Relaxed point defects in Ba15Sc16Ir4O45 (C2/m)

Each is one defect in a periodic cell, named by the atoms that it adds and removes. Nearby atoms may have rearranged, and its site needn't be the most stable one. Unless it was free, the lattice is the bulk crystal's, which may come from another functional.

Ba in place of one O atom (Ba16Ir4O44Sc16, charge +4), loosely relaxed in r2SCAN:
80
Lattice="3.3123 0 -7.9162 -9.9647 0 -0.0124 -4.9823 14.3457 -0.0062" pbc="T T T"
O -4.205 1.488 -7.922
O 0.906 4.355 -7.864
O -1.83 5.674 -7.853
O -4.231 10.055 -7.902
O -1.687 11.37 -7.903
O -9.215 12.934 -7.915
O -4.157 12.892 -7.903
O -6.673 14.33 -7.92
O -6.77 8.338 -7.72
Sc -0.276 5.689 -6.858
Ir -5.029 2.887 -6.666
Sc -4.995 8.618 -6.689
Sc -4.997 14.324 -6.725
Ir -10.014 11.57 -6.639
Ba -7.669 6.294 -6.093
Ba -8.257 2.709 -5.896
Ba -3.391 0.033 -5.808
Ba -3.508 5.643 -5.817
Ba -3.306 11.498 -5.819
Ba -8.439 9.236 -5.75
O 1.596 0.053 -5.288
O -0.815 1.395 -5.314
O -5.784 1.515 -5.291
O -3.423 2.915 -5.333
O -5.882 4.271 -5.269
O -0.683 4.386 -5.325
O -0.325 7.154 -5.287
O -3.298 8.486 -5.331
O -5.791 9.984 -5.254
O -8.418 11.697 -5.266
O -10.811 12.893 -5.295
O -5.759 12.97 -5.27
O -10.845 10.205 -5.25
O -5.656 7.188 -5.109
Sc -1.677 2.819 -4.189
Sc -1.64 8.638 -4.118
Sc -6.618 11.538 -4.106
Sc -11.655 14.343 -4.148
Sc -4.967 2.782 -3.763
Sc -10.151 5.73 -3.843
Sc -6.218 5.656 -3.79
Sc -5.01 14.34 -3.786
Sc -4.93 8.658 -3.711
Sc -10.009 11.527 -3.716
O -8.184 5.702 -3.281
O -0.92 4.192 -2.689
O -10.963 7.124 -2.652
O -8.291 0.013 -2.626
O -5.86 1.364 -2.614
O -0.931 1.492 -2.631
O -3.262 2.8 -2.625
O -3.216 8.734 -2.637
O -10.683 9.895 -2.586
O -5.88 10.095 -2.586
O -8.248 11.479 -2.6
O -10.881 12.94 -2.586
O -5.869 12.857 -2.584
O -5.696 4.297 -2.469
O -5.719 7.109 -2.44
Ba -8.321 2.685 -2.196
Ba -3.262 5.68 -2.101
Ba -8.258 8.718 -2.109
Ba -3.409 11.519 -2.078
Ba -8.273 14.319 -2.117
Ir -1.703 2.853 -1.281
Sc -11.647 8.63 -1.152
Ir -6.686 11.479 -1.249
Sc -11.666 14.326 -1.19
Sc -6.647 5.718 -1.11
Ba -9.773 5.472 -0.795
Ba -5.015 2.75 -0.069
O -9.921 2.921 -0.137
O -7.538 4.241 -0.095
Ba -9.951 11.562 -0.063
O -2.491 1.448 -0.013
O -7.602 7.105 -0.047
O -2.616 7.156 -0.02
Ba -5.014 8.743 -0.016
O -12.458 10.154 -0.039
Ba -5.005 14.322 -0.031

Ba in place of one O atom (Ba16Ir4O44Sc16, charge +1, atomic moments summing to 0.8 μB), relaxed in r2SCAN:
80
Lattice="3.3123 0 -7.9162 -9.9647 0 -0.0124 -4.9823 14.3457 -0.0062" pbc="T T T"
O -4.16 1.462 -7.897
O 0.783 1.462 -7.86
Ba -1.689 2.858 -7.878
O -6.672 2.975 -7.884
O -4.172 4.252 -7.883
O 0.795 4.252 -7.874
Ba -6.671 5.657 -7.884
O -1.689 5.717 -7.878
O -9.098 7.145 -7.876
O -4.244 7.145 -7.894
Ba -1.689 8.661 -7.878
O -6.671 8.855 -7.885
O -9.219 10.029 -7.884
O -4.125 10.03 -7.886
O -1.689 11.546 -7.878
O -9.205 12.919 -7.879
O -4.138 12.919 -7.891
O -6.671 14.145 -7.884
Ba -1.689 14.341 -7.878
Sc -0.033 5.679 -6.68
Sc -5.028 8.622 -6.676
Ir -10.012 11.475 -6.651
Sc -5.016 14.329 -6.678
Ir -4.994 2.87 -6.61
Ba -7.257 11.485 -6.543
Ba -3.498 0.158 -5.764
Ba -8.272 2.861 -5.81
Ba -3.38 5.706 -5.791
Ba -8.446 8.463 -5.758
Ba -3.342 11.481 -5.842
O -10.919 9.995 -5.475
O -10.907 12.964 -5.468
O 1.559 0.086 -5.25
O -0.919 1.348 -5.29
O -3.426 2.877 -5.268
O -5.783 4.243 -5.273
O -0.822 4.316 -5.262
O -8.385 5.712 -5.263
O -5.881 7.22 -5.293
O -3.431 8.511 -5.26
O -5.816 1.541 -5.233
O -0.821 7.066 -5.247
O -5.766 9.971 -5.079
O -5.719 12.956 -5.089
Sc -10.284 11.475 -4.15
Sc -6.701 0.047 -4.121
Sc -1.679 2.871 -4.134
Sc -6.67 5.709 -4.127
Sc -1.717 8.542 -4.13
O -8.329 11.526 -3.927
Sc 0.011 0.047 -3.721
Sc -5.011 2.87 -3.706
Sc -9.985 5.709 -3.726
Sc -4.974 8.541 -3.713
Sc -6.373 11.475 -3.704
O -10.889 9.97 -2.775
O -10.94 12.955 -2.764
O -8.248 0.09 -2.592
O -5.769 1.347 -2.551
O -0.876 1.541 -2.608
O -3.264 2.878 -2.573
O -0.906 4.243 -2.567
O -5.869 4.314 -2.577
O -8.269 5.713 -2.59
O -5.868 7.065 -2.594
O -10.775 7.219 -2.561
O -3.259 8.512 -2.582
O -5.738 9.994 -2.379
O -5.746 12.963 -2.386
Ba -3.194 0.159 -2.077
Ba -8.21 8.462 -2.095
Ba -8.383 2.861 -2.042
Ba -3.31 5.706 -2.05
Ba -3.347 11.48 -1.999
Ba -9.401 11.485 -1.308
Ir -1.696 2.871 -1.231
Sc -6.656 5.678 -1.16
Sc -11.627 8.621 -1.177
Ir -6.642 11.475 -1.204
Sc -11.639 14.329 -1.175

Ba in place of one O atom (Ba16Ir4O44Sc16, charge +3, atomic moments summing to 0.6 μB), loosely relaxed in r2SCAN:
80
Lattice="3.3123 0 -7.9162 -9.9647 0 -0.0124 -4.9823 14.3457 -0.0062" pbc="T T T"
O -4.163 1.494 -7.924
O -1.809 5.628 -7.921
O 0.706 7.191 -7.854
O -4.227 10.061 -7.922
O -1.69 11.336 -7.91
O -9.22 12.937 -7.924
O -4.155 12.893 -7.906
O -6.67 14.315 -7.925
O 0.969 4.361 -7.791
O -6.762 8.399 -7.753
Sc -0.296 5.7 -6.853
Ir -5.035 2.885 -6.678
Sc -5.012 8.624 -6.703
Sc -5.001 14.324 -6.729
Ir -10.015 11.569 -6.648
Ba -8.256 2.678 -5.883
Ba -3.506 5.66 -5.857
Ba -7.733 6.233 -5.944
Ba -3.388 0.039 -5.816
Ba -8.431 9.211 -5.777
Ba -3.305 11.487 -5.832
O 1.596 0.035 -5.288
O -0.812 1.404 -5.305
O -5.772 1.509 -5.292
O -3.411 2.92 -5.349
O -5.934 4.266 -5.326
O -0.645 4.396 -5.295
O -0.389 7.152 -5.252
O -3.303 8.514 -5.341
O -5.783 10.02 -5.275
O -10.838 10.198 -5.257
O -8.415 11.686 -5.281
O -10.807 12.891 -5.298
O -5.768 12.986 -5.271
O -5.722 7.26 -5.148
Sc -1.675 2.846 -4.186
Sc -11.643 14.344 -4.15
Sc -1.646 8.629 -4.12
Sc -6.619 11.542 -4.118
Sc -0.028 0.005 -3.779
Sc -4.953 2.821 -3.773
Sc -10.134 5.741 -3.781
Sc -6.026 5.662 -3.811
Sc -4.92 8.642 -3.722
Sc -10.008 11.52 -3.728
O -8.169 5.751 -3.222
O -0.887 4.189 -2.651
O -8.287 0.026 -2.63
O -5.828 1.345 -2.622
O -0.954 1.5 -2.633
O -3.259 2.833 -2.616
O -10.947 7.134 -2.593
O -3.211 8.739 -2.634
O -10.691 9.903 -2.596
O -5.876 10.104 -2.608
O -8.248 11.491 -2.61
O -10.887 12.927 -2.592
O -5.863 12.865 -2.591
O -5.814 4.219 -2.44
O -5.718 7.15 -2.412
Ba -8.301 2.714 -2.204
Ba -3.257 5.667 -2.08
Ba -8.264 8.696 -2.125
Ba -3.405 11.513 -2.085
Ba -8.275 14.33 -2.12
Ir -1.697 2.859 -1.263
Ir -6.683 11.483 -1.262
Sc -6.684 5.717 -1.169
Sc -11.661 14.331 -1.198
Sc -11.648 8.625 -1.148
Ba -9.814 5.474 -0.702
O -9.911 2.692 -0.146
Ba -5.025 2.762 -0.093
O -7.591 4.253 -0.111
O -7.611 7.119 -0.065
Ba -9.947 11.55 -0.082
O -2.513 1.45 -0.015
Ba -5.027 8.725 -0.042
O -12.46 10.165 -0.046
Ba -5.003 14.316 -0.045

Ba in place of one Sc atom (Ba16Ir4O45Sc15, charge -1), loosely relaxed in r2SCAN:
80
Lattice="3.3123 0 -7.9162 -9.9647 0 -0.0124 -4.9823 14.3457 -0.0062" pbc="T T T"
O -4.21 10.055 -7.891
O -4.129 12.939 -7.869
Sc 0.041 0.097 -6.736
Ir -4.948 2.849 -6.665
Sc 0.012 5.73 -6.729
Sc -4.969 8.531 -6.746
Ir -10.088 11.508 -6.684
Ba -8.216 2.893 -5.88
Ba -3.346 5.674 -5.866
Ba -8.343 8.676 -5.866
Ba -3.313 11.462 -5.852
Ba -8.358 14.33 -5.868
O -0.731 1.543 -5.362
O -5.745 7.073 -5.377
O -8.62 11.532 -5.38
O 1.675 0.185 -5.324
O -5.703 1.478 -5.3
O -3.37 2.838 -5.348
O -5.741 4.188 -5.297
O -0.862 4.435 -5.303
O -8.333 5.674 -5.339
O -0.663 7.179 -5.303
O -3.315 8.419 -5.341
O -5.644 9.725 -5.292
O -10.867 10.134 -5.326
O -10.877 12.864 -5.331
O -5.618 13.242 -5.302
Sc -6.647 0.034 -4.164
Sc -1.648 2.916 -4.197
Sc -6.632 5.686 -4.194
Sc -1.661 8.579 -4.177
Ba -6.66 11.494 -4.088
Sc 0.044 0.12 -3.772
Sc -4.959 2.837 -3.77
Sc -9.946 5.762 -3.794
Sc -4.958 8.498 -3.762
Sc -10.07 11.495 -3.754
O -8.23 0.128 -2.662
O -0.875 1.579 -2.681
O -8.248 5.722 -2.654
O -5.809 7.003 -2.68
O -3.254 8.555 -2.651
O -10.877 9.983 -2.65
O -5.772 1.355 -2.62
O -3.241 2.91 -2.625
O -5.858 4.272 -2.634
O -0.857 4.277 -2.645
O -10.828 7.209 -2.631
O -10.956 12.948 -2.64
O -5.823 9.85 -2.317
O -8.53 11.535 -2.312
O -5.743 13.087 -2.292
Ba -3.255 0.005 -2.095
Ba -8.354 2.884 -2.109
Ba -3.281 5.704 -2.106
Ba -8.281 8.634 -2.105
Ba -3.454 11.464 -2.083
Ir -1.662 2.906 -1.309
Sc -6.664 0.007 -1.225
Sc -6.63 5.681 -1.243
Sc -11.641 8.619 -1.232
Ir -6.706 11.489 -1.18
O -2.462 1.504 -0.063
O -7.467 7.129 -0.091
O -5.034 11.244 -0.062
Ba -9.997 11.491 -0.089
Ba -9.964 0.033 -0.014
O -4.983 -0.001 -0.016
O -7.47 1.462 -0.039
O -9.942 2.916 -0.038
Ba -4.971 2.866 -0.026
O -7.479 4.253 -0.032
O -2.471 4.281 -0.005
Ba -9.956 5.687 -0.034
O -4.967 5.698 -0.026
O -12.449 7.175 -0.024
O -9.977 8.605 -0.027
Ba -4.997 8.605 -0.006
O -12.501 10.091 -0.028
O -12.557 12.918 -0.049

Ba in place of one Ir atom (Ba16Ir3O45Sc16, charge -1), loosely relaxed in r2SCAN:
80
Lattice="3.3123 0 -7.9162 -9.9647 0 -0.0124 -4.9823 14.3457 -0.0062" pbc="T T T"
Sc 0.05 0.043 -6.788
Sc -0.021 5.673 -6.773
Sc -4.977 8.622 -6.775
Ir -4.967 2.867 -6.689
Ba -9.993 11.495 -6.43
Ba -3.207 0.236 -5.883
Ba -8.204 2.849 -5.884
Ba -3.346 5.713 -5.862
Ba -8.236 8.381 -5.867
Ba -3.558 11.495 -5.858
O -5.682 1.369 -5.369
O -3.381 2.955 -5.353
O -0.92 7.003 -5.356
O 1.603 0.167 -5.313
O -0.81 1.398 -5.332
O -5.815 4.203 -5.319
O -0.731 4.281 -5.33
O -8.336 5.747 -5.333
O -5.643 7.177 -5.306
O -3.326 8.825 -5.341
O -6.01 9.996 -5.327
O -5.708 12.974 -5.32
O -9.997 9.666 -4.623
O -11.563 12.378 -4.61
O -8.422 12.417 -4.637
Sc -1.635 2.873 -4.191
Sc -6.618 5.726 -4.176
Sc -1.605 8.531 -4.146
Sc -6.704 11.577 -4.065
Sc -11.7 14.309 -4.116
Sc 0.015 0.014 -3.85
Sc -4.984 2.864 -3.831
Sc -9.956 5.703 -3.843
Sc -4.989 8.625 -3.807
Sc -10.015 11.481 -3.454
O -5.962 1.52 -2.705
O -0.806 1.518 -2.675
O -0.923 4.267 -2.666
O -5.745 4.41 -2.672
O -8.255 5.618 -2.667
O -10.735 7.213 -2.692
O -5.968 7.186 -2.659
O -3.294 8.358 -2.69
O -13.242 14.305 -2.656
O -3.257 2.797 -2.647
O -5.755 10.126 -2.603
O -5.882 12.908 -2.623
O -8.33 11.17 -2.419
O -10.544 13.155 -2.421
O -11.078 10.152 -2.34
Ba -8.339 2.882 -2.178
Ba -3.291 5.67 -2.164
Ba -8.368 8.601 -2.217
Ba -8.235 14.318 -2.203
Ba -3.345 11.528 -2.087
Ir -1.663 2.849 -1.326
Ir -6.674 11.476 -1.282
Sc -6.568 0.104 -1.219
Sc -6.662 5.727 -1.247
Sc -11.654 8.548 -1.225
Ba 0.019 0.057 -0.216
Ba -5.053 8.63 -0.23
O -7.495 1.541 -0.09
O -9.924 2.902 -0.097
Ba -4.944 2.896 -0.111
Ba -9.954 5.644 -0.11
O -4.981 5.726 -0.069
O -2.397 6.977 -0.065
O -9.939 8.577 -0.05
O -7.453 10.03 -0.054
Ba -9.947 11.486 -0.1
O -5.115 11.64 -0.065
O -7.549 12.892 -0.07
O -12.295 13.011 -0.121
O -4.911 0.214 -0.018
O -2.378 1.441 -0.039
O -2.502 4.198 -0.026
O -7.48 4.279 -0.045
O -7.48 7.147 -0.018
O -12.643 9.731 -0.022

Sc in place of one O atom (Ba15Ir4O44Sc17, charge +1), relaxed in r2SCAN:
80
Lattice="3.3123 0 -7.9162 -9.9647 0 -0.0124 -4.9823 14.3457 -0.0062" pbc="T T T"
O -4.247 1.419 -7.915
O 0.874 1.402 -7.86
O -6.654 3.012 -7.9
O -4.173 4.232 -7.875
O 0.79 4.209 -7.868
Ba -6.677 5.661 -7.91
O -1.689 5.669 -7.874
O 0.826 7.097 -7.904
Ba -1.694 8.662 -7.863
O -9.152 9.981 -7.91
O -1.691 11.55 -7.921
Ba -1.683 14.275 -7.886
O -4.188 7.146 -7.819
O -6.665 14.312 -7.838
O -8.874 12.754 -7.74
Sc -0.036 5.676 -6.684
Sc -5.075 8.626 -6.702
Sc -4.986 14.319 -6.699
Ir -5.015 2.871 -6.607
Ir -9.936 11.371 -6.595
Sc -7.626 11.92 -6.154
Ba -3.293 11.483 -5.873
Ba -8.267 2.844 -5.807
Ba -3.365 5.685 -5.774
Ba -8.419 8.521 -5.822
Ba -3.415 0.372 -5.723
O -6.417 10.321 -5.57
O -10.9 10.043 -5.362
O -10.875 12.831 -5.376
O -0.843 1.384 -5.275
O -5.791 4.264 -5.274
O -8.392 5.732 -5.255
O -0.919 7.092 -5.302
O 1.595 0.04 -5.225
O -5.827 1.525 -5.212
O -3.435 2.95 -5.241
O -0.821 4.329 -5.239
O -5.881 7.32 -5.207
O -3.548 8.795 -5.206
O -5.744 12.968 -5.216
O -8.208 12.453 -4.262
Sc -1.652 2.871 -4.097
Sc -6.682 5.72 -4.112
Sc -1.707 8.59 -4.136
Sc -11.641 14.322 -4.103
Sc -10.049 11.527 -3.982
Sc -6.471 11.565 -3.786
Sc 0.025 0.014 -3.736
Sc -5.018 2.862 -3.696
Sc -9.991 5.704 -3.744
Sc -4.959 8.493 -3.639
O -10.734 9.955 -2.689
O -0.839 1.496 -2.596
O -3.269 2.797 -2.557
O -0.902 4.226 -2.564
O -5.867 4.308 -2.574
O -8.267 5.696 -2.584
O -10.807 7.194 -2.629
O -3.249 8.477 -2.58
O -5.756 10.017 -2.585
O -10.786 12.929 -2.63
O -13.209 14.263 -2.568
O -5.836 1.344 -2.547
O -5.83 7.041 -2.537
O -5.751 12.912 -2.436
Ba -8.371 2.843 -2.052
Ba -3.303 5.649 -2.055
Ba -8.246 8.467 -2.107
Ba -8.224 14.322 -2.116
Ba -3.351 11.458 -1.983
Ir -6.721 11.423 -1.296
Ir -1.678 2.822 -1.227
Sc -11.622 8.547 -1.199
Sc -11.6 14.32 -1.154
Sc -6.659 5.671 -1.135
Ba -9.657 11.324 -0.677
O -9.957 8.55 -0.054
Ba -4.953 2.837 -0.017
O -7.465 9.984 -0.025
O -7.51 12.849 -0.023

Sc in place of one O atom (Ba15Ir4O44Sc17, charge +3), loosely relaxed in r2SCAN:
80
Lattice="3.3123 0 -7.9162 -9.9647 0 -0.0124 -4.9823 14.3457 -0.0062" pbc="T T T"
O -4.184 1.393 -7.877
Ba -1.69 2.865 -7.892
O 0.761 4.244 -7.855
O -4.149 4.255 -7.864
Ba -6.675 5.637 -7.868
O -1.71 5.798 -7.879
O -4.294 7.217 -7.89
Ba -1.69 8.664 -7.917
Ba -6.643 0.067 -7.84
O 0.886 1.455 -7.799
O -6.679 3.024 -7.85
O -9.068 7.134 -7.849
O -6.695 9.143 -7.84
O -9.167 9.992 -7.769
O -8.73 12.628 -7.806
Sc -0.084 5.645 -6.674
Sc -5.054 8.652 -6.693
Sc -7.512 10.877 -6.665
Sc -5.012 14.314 -6.747
Ir -4.989 2.834 -6.609
Ir -9.882 11.43 -6.541
Ba -3.25 11.512 -5.921
O -6.249 12.458 -5.872
Ba -8.275 2.884 -5.776
Ba -3.411 5.681 -5.779
Ba -8.347 14.344 -5.822
Ba -8.54 8.269 -5.648
O -10.897 10.072 -5.352
O -10.776 12.887 -5.373
O -5.85 1.477 -5.294
O -3.415 2.805 -5.273
O -5.799 4.212 -5.274
O -0.836 4.269 -5.27
O -5.788 7.183 -5.301
O -0.91 1.182 -5.215
O -8.418 5.692 -5.237
O -0.967 7.053 -5.197
O -3.546 8.842 -5.227
O -6.365 9.83 -5.231
O -3.485 14.161 -5.207
Sc -6.655 0.006 -4.129
Sc -1.691 2.845 -4.132
Sc -6.665 5.702 -4.11
Sc -1.765 8.612 -4.094
Sc -6.437 11.468 -4.052
Sc -10.14 11.465 -3.94
Sc -5.012 2.873 -3.742
Sc -10.013 5.712 -3.683
Sc -5.016 8.543 -3.712
Sc 0.106 0.146 -3.641
O -8.192 11.51 -3.124
O -5.717 12.915 -2.754
O -10.904 10.04 -2.664
O -10.855 12.979 -2.712
O -5.816 1.376 -2.607
O -3.248 2.883 -2.579
O -0.932 4.26 -2.558
O -5.832 4.369 -2.587
O -8.277 5.708 -2.581
O -5.935 7.142 -2.584
O -3.273 8.474 -2.564
O -5.652 10.151 -2.614
O -8.207 0.078 -2.532
O -0.804 1.574 -2.545
O -10.708 7.295 -2.519
Ba -3.173 0.232 -2.155
Ba -8.255 8.612 -2.104
Ba -8.349 2.911 -2.02
Ba -3.322 5.691 -2.046
Ba -3.274 11.499 -2.022
Ir -6.549 11.549 -1.376
Sc -6.596 0.043 -1.181
Ir -1.681 2.887 -1.206
Sc -6.685 5.728 -1.157
Sc -11.608 8.603 -1.155
Ba -9.462 11.762 -0.883
O -4.882 0.088 -0.124
O -7.374 10.123 -0.079
O -5.015 11.593 -0.098
O -7.333 12.998 -0.121

Sc in place of one O atom (Ba15Ir4O44Sc17, charge +5), loosely relaxed in r2SCAN:
80
Lattice="3.3123 0 -7.9162 -9.9647 0 -0.0124 -4.9823 14.3457 -0.0062" pbc="T T T"
Ba -1.629 2.771 -7.906
Ba -1.571 8.818 -7.88
O -4.214 10.059 -7.911
O -1.646 11.464 -7.921
O -4.131 12.914 -7.915
O -1.774 5.859 -7.831
O -5.868 7.567 -7.658
O -4.597 4.86 -7.592
Sc 0.119 5.757 -6.859
Sc 0.021 0.002 -6.751
Ir -9.883 11.513 -6.69
Ir -5.02 2.994 -6.618
Sc -4.792 8.799 -6.505
Sc -6.005 5.919 -6.379
Ba -3.363 0.022 -5.852
Ba -8.244 2.821 -5.906
Ba -8.298 8.732 -5.925
Ba -3.184 11.616 -5.838
Ba -2.948 5.668 -5.567
O -7.935 5.846 -5.568
O -3.072 8.443 -5.624
O -0.784 1.381 -5.371
O -5.666 1.497 -5.351
O -3.389 2.968 -5.368
O -0.602 4.371 -5.407
O -0.488 7.172 -5.39
O -10.644 10.121 -5.356
O 1.647 0.032 -5.321
O -8.315 11.509 -5.349
O -10.708 12.852 -5.338
O -5.723 12.934 -5.312
O -5.79 9.875 -5.176
O -5.723 4.299 -5.078
O -5.375 7.044 -4.92
Sc -1.657 2.803 -4.251
Sc -1.539 8.628 -4.304
Sc -6.629 0.01 -4.171
Sc -6.64 11.526 -4.15
Sc -9.949 5.751 -3.972
Sc -6.683 5.708 -3.804
Sc -9.938 11.52 -3.791
Sc -4.989 14.338 -3.818
Sc -4.986 2.805 -3.747
Sc -5.115 8.639 -3.544
O -1.057 4.231 -2.87
O -10.964 7.165 -2.818
O -3.291 8.704 -2.781
O -5.921 1.403 -2.667
O -0.924 1.486 -2.703
O -8.353 5.688 -2.678
O -10.715 9.926 -2.669
O -8.286 0.031 -2.645
O -3.317 2.813 -2.642
O -8.244 11.499 -2.604
O -5.877 12.85 -2.623
O -10.859 12.972 -2.647
O -5.908 10.114 -2.534
O -5.941 4.352 -2.376
O -6.094 7.206 -2.356
Ba -3.523 5.681 -2.187
Ba -8.426 2.754 -2.133
Ba -8.353 8.756 -2.088
Ba -3.405 11.611 -2.109
Ba -8.263 14.321 -2.128
Ir -1.746 2.835 -1.369
Sc -11.793 8.67 -1.447
Ir -6.679 11.503 -1.257
Sc -6.676 0.051 -1.216
Sc -6.701 5.68 -1.062
Ba -10.384 5.505 -0.908
O -2.427 7.194 -0.18
O -9.987 2.847 -0.078
O -2.604 4.256 -0.133
O -12.316 10.092 -0.093
Ba -9.974 11.665 -0.075
Ba -9.964 0.026 -0.02
O -4.99 0.019 -0.034
O -2.479 1.474 -0.048
O -7.486 1.625 -0.012
O -12.48 12.961 -0.036

Sc in place of one O atom (Ba15Ir4O44Sc17, charge -1), loosely relaxed in r2SCAN:
80
Lattice="3.3123 0 -7.9162 -9.9647 0 -0.0124 -4.9823 14.3457 -0.0062" pbc="T T T"
O -1.711 0.023 -7.898
O -6.682 3.073 -7.927
O 0.769 4.224 -7.908
O -4.193 4.267 -7.924
O -1.702 5.673 -7.905
O -4.176 7.156 -7.865
O -6.689 8.591 -7.897
O -4.254 12.86 -7.853
Ba -1.708 14.252 -7.864
O 0.846 1.425 -7.848
Ba -1.691 8.716 -7.842
O -4.241 10.038 -7.845
O -1.699 11.492 -7.809
Ir -5.021 2.876 -6.665
Sc -0.042 5.675 -6.722
Sc -5.044 8.626 -6.68
Sc -5.034 14.293 -6.683
Ir -9.77 11.449 -6.639
Ba -3.466 0.205 -5.86
Ba -8.278 2.829 -5.839
Ba -3.374 5.706 -5.803
Ba -8.39 8.477 -5.81
Ba -3.257 11.468 -5.783
Sc -7.499 11.507 -5.625
O -10.723 10.056 -5.37
O -10.748 12.85 -5.382
O 1.607 0.015 -5.286
O -0.875 1.318 -5.267
O -5.831 1.515 -5.294
O -3.429 2.904 -5.312
O -5.796 4.235 -5.294
O -0.807 4.298 -5.275
O -8.379 5.719 -5.3
O -0.855 7.077 -5.3
O -5.792 7.201 -5.263
O -3.405 8.651 -5.276
O -5.913 10.015 -5.189
O -5.675 12.834 -5.159
Sc -1.654 8.612 -4.152
Sc -11.621 14.307 -4.159
Sc -1.684 2.841 -4.142
Sc -6.668 5.71 -4.14
O -8.167 12.689 -4.135
Sc -9.903 11.498 -3.925
Sc -5.019 2.856 -3.762
Sc -9.993 5.71 -3.771
Sc -4.998 8.573 -3.72
Sc -5.003 14.31 -3.74
Sc -6.483 11.459 -3.552
O -10.784 9.984 -2.653
O -13.23 14.302 -2.667
O -5.868 1.374 -2.637
O -0.849 1.516 -2.627
O -3.283 2.814 -2.599
O -0.939 4.236 -2.604
O -5.854 4.323 -2.612
O -8.282 5.689 -2.623
O -5.863 7.076 -2.612
O -10.816 7.198 -2.636
O -3.259 8.542 -2.636
O -10.813 12.936 -2.628
O -5.77 9.96 -2.339
O -5.799 12.973 -2.297
Ba -8.403 2.867 -2.108
Ba -3.33 5.692 -2.105
Ba -8.28 8.612 -2.103
Ba -8.252 14.334 -2.111
Ba -3.4 11.476 -2.012
Ir -1.699 2.833 -1.254
Sc -6.674 5.722 -1.182
Sc -11.64 8.586 -1.219
Sc -11.656 14.344 -1.224
Ir -6.771 11.449 -1.143
Ba -9.881 11.468 -0.515
O -7.583 1.488 -0.099
Ba -4.994 2.834 -0.061
O -12.456 10.015 -0.053
O -12.463 12.9 -0.055
Ba -9.989 5.708 -0.022
O -2.531 7.106 -0.039

Sc in place of one O atom (Ba15Ir4O44Sc17, charge -3), relaxed in r2SCAN:
80
Lattice="3.3123 0 -7.9162 -9.9647 0 -0.0124 -4.9823 14.3457 -0.0062" pbc="T T T"
Ba -1.65 8.727 -7.91
O -9.197 12.882 -7.929
O -4.229 12.853 -7.851
O -6.666 14.323 -7.895
O -6.715 2.549 -7.81
O 0.666 4.115 -7.838
Ba -6.973 5.205 -7.761
O -9.045 7.114 -7.849
O -3.861 7.857 -7.324
Sc -0.053 0.003 -6.707
Ir -4.923 2.837 -6.709
Sc -0.128 5.674 -6.723
Ir -9.966 11.47 -6.647
Sc -5.259 8.687 -6.223
Ba -3.497 5.576 -6.031
Ba -8.616 8.665 -5.884
Ba -3.242 11.477 -5.893
Ba -3.515 0.048 -5.835
Ba -8.251 2.768 -5.737
O -5.71 10.615 -5.666
O -8.444 5.611 -5.444
O -0.631 1.586 -5.339
O -3.379 2.775 -5.31
O -5.796 4.211 -5.332
O -10.834 10.118 -5.283
O -8.431 11.465 -5.256
O -10.756 12.851 -5.316
O -6.166 13.347 -5.265
O -3.449 14.109 -5.277
O -0.976 4.505 -5.226
O -0.831 7.191 -5.153
O -6.154 1.487 -4.946
O -3.578 8.928 -4.865
Sc -6.59 6.021 -4.611
O -6.497 8.145 -4.597
Sc -1.652 2.908 -4.183
Sc -6.56 11.687 -4.199
Sc -1.743 8.669 -4.058
Sc -11.719 14.238 -4.08
Sc 0.04 0.121 -3.806
Sc -5.03 2.772 -3.797
Sc -9.827 5.811 -3.778
Sc -10.001 11.5 -3.782
O -4.962 6.369 -3.396
Sc -4.911 8.441 -3.319
O -7.978 6.228 -2.944
O -5.508 12.893 -2.82
O -3.187 2.92 -2.654
Ba -8.123 9.105 -2.687
O -8.211 0.232 -2.615
O -0.9 1.485 -2.61
O -0.674 4.192 -2.606
O -10.853 9.982 -2.635
O -5.751 10.188 -2.616
O -8.225 11.679 -2.626
O -10.956 12.842 -2.601
O -5.515 1.174 -2.498
O -5.963 3.922 -2.436
O -10.528 7.165 -2.358
O -3.128 8.42 -2.353
Ba -2.928 5.652 -2.119
Ba -3.362 11.45 -2.122
Ba -8.201 14.32 -2.109
Ba -8.314 2.94 -1.931
Sc -6.214 5.749 -1.722
Ir -1.666 2.805 -1.26
Ir -6.718 11.409 -1.179
Sc -11.599 14.34 -1.206
Sc -11.467 8.59 -1.121
Sc -8.439 7.168 -0.768
O -7.773 5.329 -0.526
O -4.942 5.769 -0.158
Ba -4.994 2.779 -0.1
O -9.698 8.765 -0.068
O -4.929 11.49 -0.081
Ba -4.994 14.263 -0.118
O -7.439 1.421 -0.046
O -2.484 1.394 -0.033
O -12.389 10.102 -0.03
Ba -9.959 11.535 -0.03
